Relaxed structures from a DFT study of Al(C2H5)Cp adsorbed on Al/Ir-terminated IrAl(110)

They can include metastable forms and reference structures, such as a clean host or a free molecule. Learned potentials proposed many of the starting structures, and made any amorphous part.

A slab (Al33C7H10Ir32), relaxed in rev-vdW-DF2 with the first 32 atoms held:
82
Lattice="10.4141 0 0 -3.4714 9.8185 0 0 0 25" pbc="T T F"
Ir 0.868 1.227 6
Al 3.471 1.227 6
Ir 6.075 1.227 6
Al 8.678 1.227 6
Al 0 3.682 6
Ir 2.603 3.682 6
Al 5.207 3.682 6
Ir 7.81 3.682 6
Ir -0.868 6.136 6
Al 1.736 6.136 6
Ir 4.339 6.136 6
Al 6.943 6.136 6
Al -1.736 8.591 6
Ir 0.868 8.591 6
Al 3.471 8.591 6
Ir 6.075 8.591 6
Al 0 0 8.126
Ir 2.603 0 8.126
Al 5.207 0 8.126
Ir 7.81 0 8.126
Ir -0.868 2.455 8.126
Al 1.736 2.455 8.126
Ir 4.339 2.455 8.126
Al 6.943 2.455 8.126
Al -1.736 4.909 8.126
Ir 0.868 4.909 8.126
Al 3.471 4.909 8.126
Ir 6.075 4.909 8.126
Ir -2.603 7.364 8.126
Al 0 7.364 8.126
Ir 2.603 7.364 8.126
Al 5.207 7.364 8.126
Ir 0.871 1.225 10.197
Ir 6.082 1.224 10.2
Al 8.686 1.232 10.242
Ir 2.607 3.68 10.197
Ir 7.777 3.695 10.221
Al 1.734 6.127 10.241
Ir 4.364 6.116 10.236
Ir -0.892 6.163 10.221
Ir 0.874 8.585 10.2
Ir 6.102 8.575 10.236
Al 3.472 1.227 10.254
Al 0.005 3.678 10.276
Al 5.2 3.667 10.3
Al 6.946 6.134 10.293
Al -1.724 8.602 10.3
Al 3.471 8.591 10.299
Ir 2.621 0.048 12.288
Ir 7.82 0.017 12.329
Ir 4.299 2.422 12.289
Ir 9.522 2.423 12.269
Ir 0.889 4.942 12.269
Ir 2.59 7.348 12.326
Al -1.657 4.853 12.384
Ir 6.118 4.921 12.421
Ir 7.814 7.319 12.42
Al 5.208 7.363 12.446
Al 0.007 0.007 12.474
Al 5.201 0.004 12.48
Al 6.907 2.409 12.491
Al 1.706 2.475 12.533
Al 3.467 4.899 12.474
Al 0.03 7.412 12.49
Al 3.78 8.368 14.331
C 7.015 5.165 14.441
C 7.882 6.392 14.441
C 5.634 5.601 14.477
C 7.011 7.548 14.476
C 5.572 7.106 14.675
H 7.357 4.25 14.93
H -1.555 6.373 14.93
H 4.873 4.977 14.953
H 7.346 8.473 14.952
H 5.44 0.804 15.665
H 5.292 7.304 15.731
H 1 9.146 15.682
C 3.12 8.815 16.141
C 1.839 9.656 16.181
H 2.968 7.862 16.682
H 3.938 9.337 16.672
H 4.989 0.061 17.212

A slab (Al33C7H10Ir32), relaxed in rev-vdW-DF2 with the first 32 atoms held:
82
Lattice="10.4141 0 0 -3.4714 9.8185 0 0 0 25" pbc="T T F"
Ir 0.868 1.227 6
Al 3.471 1.227 6
Ir 6.075 1.227 6
Al 8.678 1.227 6
Al 0 3.682 6
Ir 2.603 3.682 6
Al 5.207 3.682 6
Ir 7.81 3.682 6
Ir -0.868 6.136 6
Al 1.736 6.136 6
Ir 4.339 6.136 6
Al 6.943 6.136 6
Al -1.736 8.591 6
Ir 0.868 8.591 6
Al 3.471 8.591 6
Ir 6.075 8.591 6
Al 0 0 8.126
Ir 2.603 0 8.126
Al 5.207 0 8.126
Ir 7.81 0 8.126
Ir -0.868 2.455 8.126
Al 1.736 2.455 8.126
Ir 4.339 2.455 8.126
Al 6.943 2.455 8.126
Al -1.736 4.909 8.126
Ir 0.868 4.909 8.126
Al 3.471 4.909 8.126
Ir 6.075 4.909 8.126
Ir -2.603 7.364 8.126
Al 0 7.364 8.126
Ir 2.603 7.364 8.126
Al 5.207 7.364 8.126
Ir 0.875 1.224 10.2
Al 3.48 1.233 10.238
Ir 6.078 1.225 10.197
Ir 2.569 3.696 10.22
Ir 7.814 3.679 10.197
Ir -0.844 6.117 10.236
Al 6.941 6.127 10.24
Ir 4.315 6.164 10.221
Ir 0.896 8.574 10.235
Ir 6.081 8.585 10.201
Al 8.679 1.227 10.254
Al -0.007 3.666 10.302
Al 5.212 3.678 10.277
Al 1.739 6.134 10.293
Al -1.736 8.591 10.298
Al 3.484 8.603 10.302
Ir 2.616 0.021 12.32
Ir 7.828 0.051 12.29
Ir 4.312 2.421 12.268
Ir 9.504 2.421 12.29
Ir 6.096 4.943 12.269
Ir 7.796 7.349 12.328
Ir 0.911 4.922 12.42
Al 3.55 4.852 12.384
Ir 2.606 7.319 12.421
Al 0 7.366 12.448
Al 5.216 0.007 12.474
Al 10.408 0.005 12.486
Al 1.697 2.411 12.492
Al 6.911 2.476 12.534
Al 8.674 4.9 12.473
Al 5.236 7.415 12.492
Al -1.438 8.376 14.322
C 1.804 5.168 14.442
C 2.671 6.395 14.443
C 0.423 5.604 14.475
C 1.8 7.551 14.476
C 0.36 7.109 14.67
H 2.146 4.254 14.933
H 3.647 6.377 14.934
H -0.338 4.98 14.95
H 2.133 8.477 14.952
H 0.071 7.312 15.723
H -2.98 9.489 16
C -2.01 8.974 16.116
H 2.674 0.982 16.179
H -2.211 8.091 16.75
C 2.478 0.088 16.793
H -0.02 9.412 16.95
H 2.133 0.433 17.781
